Relaxed surfaces of Sr9Pb3N2 (P-3m1)

Miller indices refer to the conventional cell with roughly a = 7.5 Å, c = 9.3 Å. A slab's termination, or an adsorbate's site, needn't be the most stable one. Unless it was free, the lattice is the bulk crystal's, which may come from another functional.

A (0001) slab (4 N, 6 Pb and 18 Sr atoms, net moment 1 μB), relaxed in r2SCAN:
28
Lattice="7.4799 0 0 -3.74 6.4778 0 0 0 30.7857" pbc="T T F"
Pb 0 4.319 7.838
Sr 1.915 1.106 7.91
Sr 5.565 1.106 7.91
Sr 3.74 4.267 7.91
N 3.74 2.159 9.096
Pb 0 0 10.764
Sr -1.857 3.247 10.83
Sr 1.857 3.247 10.83
Sr 0 6.462 10.83
N 0 4.319 12.371
Sr 0 2.267 13.77
Sr -1.777 5.344 13.77
Sr 1.777 5.344 13.77
Pb 3.74 2.159 13.883
Pb 0 4.319 16.902
Sr 1.963 1.133 17.015
Sr 5.517 1.133 17.015
Sr 3.74 4.211 17.015
N 3.74 2.159 18.415
Pb 0 0 20.022
Sr 3.74 0.015 19.956
Sr 1.883 3.231 19.956
Sr 5.597 3.231 19.956
N 0 4.319 21.689
Sr 0 2.211 22.876
Pb 3.74 2.159 22.948
Sr -1.825 5.372 22.876
Sr 1.825 5.372 22.876

A (10-10) slab (8 N, 12 Pb and 36 Sr atoms, net moment 4.6 μB), relaxed in r2SCAN:
56
Lattice="7.4799 0 0 0 18.3757 0 0 0 28.3556" pbc="T T F"
Pb 0 0.494 7.972
Sr 3.74 18.172 8.023
Sr 1.966 3.067 8.896
Sr 5.514 3.067 8.896
Sr 2.026 12.414 9.22
Sr 5.454 12.414 9.22
Sr 0 15.86 9.624
N 3.74 1.634 9.792
Pb 3.74 15.328 9.924
Pb 3.74 6.053 9.999
Sr 0 6.177 10.018
N 3.74 11.005 10.121
Sr 1.991 9.168 10.832
Sr 5.489 9.168 10.832
Sr 1.859 0.146 11.138
Sr 5.621 0.146 11.138
Sr 3.74 3.077 11.919
N 0 7.7 11.898
N 0 16.866 11.927
Pb 0 3.164 12.01
Pb 0 12.284 12.022
Sr 3.74 12.01 12.302
Sr 1.75 15.345 12.799
Sr 5.73 15.345 12.799
Sr 1.771 6.322 13.08
Sr 5.709 6.322 13.08
Sr 0 9.38 14.005
Pb 3.74 0.053 14.173
Pb 3.74 9.135 14.182
Sr 0 18.183 14.351
Sr 1.771 2.866 15.275
Sr 5.709 2.866 15.275
Sr 1.75 12.219 15.556
Sr 5.73 12.219 15.556
Sr 3.74 15.554 16.054
Pb 0 6.024 16.345
Pb 0 15.279 16.334
Sr 3.74 6.111 16.437
N 0 10.698 16.429
N 0 1.488 16.457
Sr 1.859 9.042 17.218
Sr 5.621 9.042 17.218
Sr 1.991 0.02 17.524
Sr 5.489 0.02 17.524
N 3.74 16.559 18.234
Sr 0 3.011 18.338
Pb 3.74 3.135 18.357
Pb 3.74 12.236 18.432
N 3.74 7.554 18.564
Sr 0 11.703 18.732
Sr 2.026 15.149 19.136
Sr 5.454 15.149 19.136
Sr 1.966 6.121 19.46
Sr 5.514 6.121 19.46
Sr 3.74 9.392 20.332
Pb 0 8.694 20.383

A (01-11) slab (4 N, 6 Pb and 18 Sr atoms, net moment 0.6 μB), relaxed in r2SCAN:
28
Lattice="7.4799 0 0 -3.74 11.2418 0 0 0 25.9885" pbc="T T F"
Sr 2.373 1.806 8.177
Sr 3.624 10.392 8.327
Pb -0.122 9.869 8.784
N 0.284 1.232 9.443
Sr 1.781 6.928 9.643
Sr -1.876 6.95 9.677
Sr -0.02 3.678 10.41
Pb 3.698 3.933 10.401
Sr 5.576 0.782 10.767
N -0.031 6.265 11.137
Sr 1.603 0.456 11.275
Pb 3.648 8.73 12.116
Sr 0.045 8.576 12.199
Sr 1.843 5.585 12.996
Sr 5.583 5.613 12.993
Sr 3.785 2.622 13.789
Pb -0.092 2.468 13.873
Sr -2.137 10.742 14.714
N 3.709 4.933 14.851
Sr 1.836 10.416 15.222
Pb -0.041 7.265 15.588
Sr 3.72 7.52 15.578
Sr 1.864 4.248 16.311
Sr 5.521 4.27 16.345
N 4.024 9.966 16.545
Pb 3.617 1.329 17.205
Sr -0.116 0.806 17.662
Sr -1.367 9.392 17.812

A (01-12) slab (6 N, 9 Pb and 27 Sr atoms, net moment 0.3 μB), relaxed in r2SCAN:
42
Lattice="7.4799 0 0 0 15.8828 0 0 0 26.6418" pbc="T T F"
Sr 1.907 7.905 8.009
Sr 5.531 7.915 8.028
Sr 2.323 2.823 8.157
Sr 7.408 0.305 9.319
N 7.466 7.985 9.45
N 0.29 2.684 9.595
Pb 3.721 10.428 9.639
Sr 7.455 5.262 9.713
Pb 3.712 5.477 9.674
Pb 3.604 0.072 9.785
Sr 0.016 10.422 9.776
Sr 5.594 2.68 10.981
Sr 5.387 13.227 11.378
Sr 1.964 13.301 11.451
Sr 1.634 2.6 11.56
Sr 1.855 7.886 11.615
Sr 5.607 7.947 11.637
N 3.718 13.254 13.192
Pb 7.419 15.847 13.237
Sr 3.83 5.38 13.314
Sr 3.682 10.568 13.321
Pb 7.459 10.568 13.321
Sr 3.83 15.756 13.328
Pb 7.419 5.289 13.405
N 3.718 7.881 13.449
Sr 1.855 13.25 15.027
Sr 5.607 13.189 15.005
Sr 1.634 2.653 15.081
Sr 1.964 7.834 15.19
Sr 5.387 7.908 15.264
Sr 5.594 2.573 15.661
Pb 3.604 5.181 16.857
Sr 0.016 10.713 16.866
Sr 7.455 15.874 16.928
N 0.29 2.569 17.046
Pb 3.721 10.708 17.002
Pb 3.712 15.659 16.968
N 7.466 13.15 17.192
Sr 7.408 4.948 17.323
Sr 2.323 2.43 18.485
Sr 1.907 13.23 18.633
Sr 5.531 13.22 18.613
